Relaxed crystal structures

Mg4Te3S (Pmm2), relaxed in HSE06+D3:
{"group": "Pmm2", "cell": {"a": 4.36, "b": 8.791, "c": 6.063}, "sites": [["Mg", "1a", 0, 0, 0], ["Mg", "1b", 0, 0.5, 0.0649], ["Mg", "2h", 0.5, 0.2738, 0.4972], ["Te", "1c", 0.5, 0, 0.2723], ["Te", "2g", 0, 0.265, 0.7677], ["S", "1d", 0.5, 0.5, 0.2631]]}

Zn4Te3Se (Pmm2), relaxed in HSE06+D3:
{"group": "Pmm2", "cell": {"a": 4.199, "b": 8.406, "c": 5.92}, "sites": [["Zn", "1a", 0, 0, 0], ["Zn", "1b", 0, 0.5, 0.0348], ["Zn", "2h", 0.5, 0.2632, 0.4991], ["Te", "1c", 0.5, 0, 0.2599], ["Te", "2g", 0, 0.2579, 0.7589], ["Se", "1d", 0.5, 0.5, 0.2576]]}

In4Sb3P (Pmm2), relaxed in HSE06+D3:
{"group": "Pmm2", "cell": {"a": 4.439, "b": 8.896, "c": 6.281}, "sites": [["In", "1a", 0, 0, 0], ["In", "1b", 0, 0.5, 0.0466], ["In", "2h", 0.5, 0.2686, 0.4988], ["Sb", "1c", 0.5, 0, 0.2641], ["Sb", "2g", 0, 0.261, 0.7622], ["P", "1d", 0.5, 0.5, 0.2602]]}

Cd4Te3S (Pmm2), relaxed in HSE06+D3:
{"group": "Pmm2", "cell": {"a": 4.444, "b": 8.926, "c": 6.245}, "sites": [["Cd", "1a", 0, 0, 0], ["Cd", "1b", 0, 0.5, 0.0566], ["Cd", "2h", 0.5, 0.2694, 0.4993], ["Te", "1c", 0.5, 0, 0.2681], ["Te", "2g", 0, 0.2628, 0.7659], ["S", "1d", 0.5, 0.5, 0.2628]]}

Mg4Te3S (I-42m), relaxed in HSE06+D3:
{"group": "I-42m", "cell": {"a": 6.168, "c": 12.226}, "sites": [["Mg", "8i", 0.2283, 0.2283, 0.1162], ["S", "2a", 0, 0, 0], ["Te", "2b", 0, 0, 0.5], ["Te", "4d", 0, 0.5, 0.25]]}

Mg4Te3Se (Pmm2), relaxed in HSE06+D3:
{"group": "Pmm2", "cell": {"a": 4.41, "b": 8.84, "c": 6.185}, "sites": [["Mg", "1a", 0, 0, 0], ["Mg", "1b", 0, 0.5, 0.0406], ["Mg", "2h", 0.5, 0.265, 0.4985], ["Te", "1c", 0.5, 0, 0.263], ["Te", "2g", 0, 0.2595, 0.7604], ["Se", "1d", 0.5, 0.5, 0.2574]]}
